Relaxed crystal structures

HfRhCu2 (I4/mmm), relaxed in r2SCAN:
{"group": "I4/mmm", "cell": {"a": 3.721, "c": 8.217}, "sites": [["Hf", "2a", 0, 0, 0], ["Rh", "2b", 0, 0, 0.5], ["Cu", "4d", 0, 0.5, 0.25]]}

HfNb2Cu (P4/nmm), relaxed in r2SCAN:
{"group": "P4/nmm", "origin": 2, "cell": {"a": 3.31, "c": 12.667}, "sites": [["Cu", "2c", 0.25, 0.25, 0.0489], ["Hf", "2c", 0.25, 0.25, 0.8328], ["Nb", "2c", 0.25, 0.25, 0.3085], ["Nb", "2c", 0.25, 0.25, 0.5663]]}

HfTa2Cu (P4/nmm), relaxed in r2SCAN:
{"group": "P4/nmm", "origin": 2, "cell": {"a": 3.296, "c": 12.803}, "sites": [["Cu", "2c", 0.25, 0.25, 0.0488], ["Hf", "2c", 0.25, 0.25, 0.8345], ["Ta", "2c", 0.25, 0.25, 0.3078], ["Ta", "2c", 0.25, 0.25, 0.5643]]}

Hf2Nb3Cu2 (I4/mmm), relaxed in r2SCAN:
{"group": "I4/mmm", "cell": {"a": 3.307, "c": 22.12}, "sites": [["Nb", "2a", 0, 0, 0], ["Nb", "4e", 0, 0, 0.428], ["Hf", "4e", 0, 0, 0.1546], ["Cu", "4e", 0, 0, 0.2781]]}

HfNb4Cu2 (I4mm), relaxed in r2SCAN:
{"group": "I4mm", "cell": {"a": 3.285, "c": 21.817}, "sites": [["Hf", "2a", 0, 0, 0], ["Nb", "2a", 0, 0, 0.5833], ["Nb", "2a", 0, 0, 0.1595], ["Nb", "2a", 0, 0, 0.7343], ["Nb", "2a", 0, 0, 0.3086], ["Cu", "2a", 0, 0, 0.8743], ["Cu", "2a", 0, 0, 0.4307]]}

HfNb2Cu (C2/m), no spin, relaxed in r2SCAN:
{"group": "C2/m", "cell": {"a": 4.676, "b": 4.694, "c": 12.666, "beta": 91.65}, "sites": [["Cu", "4i", 0.2542, 0, 0.049], ["Hf", "4i", 0.2358, 0, 0.833], ["Nb", "4i", 0.2738, 0, 0.3084], ["Nb", "4i", 0.2388, 0, 0.5663]]}

Hf3Nb7Cu4 (P4/mmm), relaxed in r2SCAN:
{"group": "P4/mmm", "cell": {"a": 3.304, "c": 21.762}, "sites": [["Hf", "1a", 0, 0, 0], ["Cu", "2h", 0.5, 0.5, 0.0665], ["Cu", "2g", 0, 0, 0.1234], ["Hf", "2h", 0.5, 0.5, 0.1926], ["Nb", "2g", 0, 0, 0.2751], ["Nb", "2h", 0.5, 0.5, 0.3476], ["Nb", "2g", 0, 0, 0.4244], ["Nb", "1d", 0.5, 0.5, 0.5]]}

HfNb2Cu (C2/m), relaxed in r2SCAN:
{"group": "C2/m", "cell": {"a": 4.676, "b": 4.694, "c": 12.666, "beta": 91.65}, "sites": [["Cu", "4i", 0.2542, 0, 0.049], ["Hf", "4i", 0.2358, 0, 0.833], ["Nb", "4i", 0.2738, 0, 0.3084], ["Nb", "4i", 0.2388, 0, 0.5663]]}

HfTi2Cu (P4/mmm), relaxed in r2SCAN:
{"group": "P4/mmm", "cell": {"a": 4.013, "c": 4.229}, "sites": [["Cu", "1a", 0, 0, 0], ["Hf", "1c", 0.5, 0.5, 0], ["Ti", "2e", 0, 0.5, 0.5]]}

HfNb2Cu (P4/nmm), relaxed in r2SCAN:
{"group": "P4/nmm", "origin": 2, "cell": {"a": 3.31, "c": 25.341}, "sites": [["Nb", "2c", 0.25, 0.25, 0.0299], ["Hf", "2c", 0.25, 0.25, 0.8994], ["Cu", "2c", 0.25, 0.25, 0.1595], ["Cu", "2c", 0.25, 0.25, 0.7915], ["Hf", "2c", 0.25, 0.25, 0.2674], ["Nb", "2c", 0.25, 0.25, 0.661], ["Nb", "2c", 0.25, 0.25, 0.4019], ["Nb", "2c", 0.25, 0.25, 0.5333]]}

HfNb2Cu (P42/mmc), relaxed in r2SCAN:
{"group": "P4_2/mmc", "cell": {"a": 5.134, "c": 5.279}, "sites": [["Hf", "2e", 0, 0, 0.25], ["Cu", "2c", 0, 0.5, 0], ["Nb", "4k", 0.2507, 0.5, 0.5]]}

Hf2Nb3Cu2 (P4/nmm), relaxed in r2SCAN:
{"group": "P4/nmm", "origin": 2, "cell": {"a": 3.294, "c": 22.29}, "sites": [["Hf", "2c", 0.25, 0.25, 0.0441], ["Cu", "2c", 0.25, 0.25, 0.8882], ["Cu", "2c", 0.25, 0.25, 0.1674], ["Hf", "2c", 0.25, 0.25, 0.7655], ["Nb", "2c", 0.25, 0.25, 0.3163], ["Nb", "2c", 0.25, 0.25, 0.6121], ["Nb", "2c", 0.25, 0.25, 0.4619]]}

Hf2Nb3Cu2 (Cmmm), relaxed in r2SCAN:
{"group": "Cmmm", "cell": {"a": 5.025, "b": 9.193, "c": 5.244}, "sites": [["Hf", "4j", 0, 0.3352, 0.5], ["Nb", "4k", 0, 0, 0.2562], ["Nb", "2b", 0.5, 0, 0], ["Cu", "4e", 0.25, 0.25, 0]]}

Hf2NbCu (P4/mmm), relaxed in r2SCAN:
{"group": "P4/mmm", "cell": {"a": 3.327, "c": 6.628}, "sites": [["Cu", "1a", 0, 0, 0], ["Nb", "1b", 0, 0, 0.5], ["Hf", "2h", 0.5, 0.5, 0.2425]]}

Hf3Nb5Cu3 (I4mm), relaxed in r2SCAN:
{"group": "I4mm", "cell": {"a": 3.298, "c": 34.99}, "sites": [["Hf", "2a", 0, 0, 0], ["Cu", "2a", 0, 0, 0.5479], ["Hf", "2a", 0, 0, 0.0909], ["Cu", "2a", 0, 0, 0.6325], ["Cu", "2a", 0, 0, 0.1678], ["Hf", "2a", 0, 0, 0.711], ["Nb", "2a", 0, 0, 0.2624], ["Nb", "2a", 0, 0, 0.8077], ["Nb", "2a", 0, 0, 0.3553], ["Nb", "2a", 0, 0, 0.9033], ["Nb", "2a", 0, 0, 0.4485]]}
